Relaxed structures: Rb2ZrI6

Superlattices of Rb2ZrI6 and Rb2ZrBr6 were built with (111) interfaces. Each has n planes of I and then n of Br, and n was varied. Indices refer to the conventional cell of the ordered crystal (Fm-3m). Each stands free: its atoms and lattice relaxed, so the two kinds of layer share one in-plane lattice. The two pure crystals are given unstrained, in the same structure.

Rb2ZrI6 (Fm-3m), unstable to distortion according to a learned potential, relaxed in PBEsol (GPAW):
{"group": "Fm-3m", "cell": {"a": 11.437}, "sites": [["I", "24e", 0, 0, 0.2486], ["Rb", "8c", 0.25, 0.25, 0.25], ["Zr", "4a", 0, 0, 0]]}

Rb2ZrI6 (Fm-3m), unstable to distortion according to a learned potential, relaxed in r2SCAN (VASP):
{"group": "Fm-3m", "cell": {"a": 11.685}, "sites": [["I", "24e", 0, 0, 0.2456], ["Rb", "8c", 0.25, 0.25, 0.25], ["Zr", "4a", 0, 0, 0]]}

Rb2ZrI6 (Fm-3m), unstable to distortion according to a learned potential, relaxed in LDA (SIESTA):
{"group": "Fm-3m", "cell": {"a": 11.048}, "sites": [["I", "24e", 0, 0, 0.2543], ["Rb", "8c", 0.25, 0.25, 0.25], ["Zr", "4a", 0, 0, 0]]}

Rb2ZrI3Br3 (R3m), 1 + 1 superlattice, unstable to distortion according to a learned potential, relaxed in PBEsol (GPAW):
{"group": "R3m", "cell": {"a": 7.901, "c": 18.976}, "sites": [["Br", "9b", 0.0166, 0.5083, 0.7485], ["I", "9b", 0.001, 0.5005, 0.2491], ["Rb", "3a", 0, 0, 0.2507], ["Rb", "3a", 0, 0, 0.7501], ["Zr", "3a", 0, 0, 0.0063]]}

Rb2ZrI3Br3 (R3m), 1 + 1 superlattice, unstable to distortion according to a learned potential, relaxed in r2SCAN (VASP):
{"group": "R3m", "cell": {"a": 8.047, "c": 19.32}, "sites": [["Br", "9b", 0.0207, 0.5103, 0.7478], ["I", "9b", 0.1676, 0.3351, 0.5833], ["Rb", "3a", 0, 0, 0.2508], ["Rb", "3a", 0, 0, 0.7502], ["Zr", "3a", 0, 0, 0.0059]]}

Rb2ZrI3Br3 (R3m), 1 + 1 superlattice, unstable to distortion according to a learned potential, relaxed in LDA (SIESTA):
{"group": "R3m", "cell": {"a": 7.585, "c": 18.307}, "sites": [["Br", "9b", 0.0026, 0.5013, 0.7499], ["I", "9b", 0.0066, 0.5033, 0.2464], ["Rb", "3a", 0, 0, 0.2545], ["Rb", "3a", 0, 0, 0.7491], ["Zr", "3a", 0, 0, 0.0076]]}

Rb2ZrI3Br3 (R-3m), 2 + 2 superlattice, unstable to distortion according to a learned potential, relaxed in PBEsol (GPAW):
{"group": "R-3m", "cell": {"a": 7.91, "c": 38.016}, "sites": [["Br", "18h", 0.0176, 0.5088, 0.8723], ["I", "18h", 0.0005, 0.5003, 0.6221], ["Rb", "6c", 0, 0, 0.127], ["Rb", "6c", 0, 0, 0.3754], ["Zr", "6c", 0, 0, 0.2438]]}

Rb2ZrI3Br3 (R-3m), 2 + 2 superlattice, unstable to distortion according to a learned potential, relaxed in r2SCAN (VASP):
{"group": "R-3m", "cell": {"a": 8.05, "c": 38.731}, "sites": [["Br", "18h", 0.0212, 0.5106, 0.3726], ["I", "18h", 0.0021, 0.5011, 0.8785], ["Rb", "6c", 0, 0, 0.1231], ["Rb", "6c", 0, 0, 0.3726], ["Zr", "6c", 0, 0, 0.2561]]}

Rb2ZrI3Br3 (R-3m), 2 + 2 superlattice, unstable to distortion according to a learned potential, relaxed in LDA (SIESTA):
{"group": "R-3m", "cell": {"a": 7.596, "c": 36.593}, "sites": [["Br", "18h", 0.0039, 0.502, 0.3713], ["I", "18h", 0.0061, 0.5031, 0.1232], ["Rb", "6c", 0, 0, 0.12], ["Rb", "6c", 0, 0, 0.3729], ["Zr", "6c", 0, 0, 0.2567]]}

Rb2ZrBr6 (Fm-3m), relaxed in LDA (SIESTA):
{"group": "Fm-3m", "cell": {"a": 10.199}, "sites": [["Br", "24e", 0, 0, 0.2537], ["Rb", "8c", 0.25, 0.25, 0.25], ["Zr", "4a", 0, 0, 0]]}
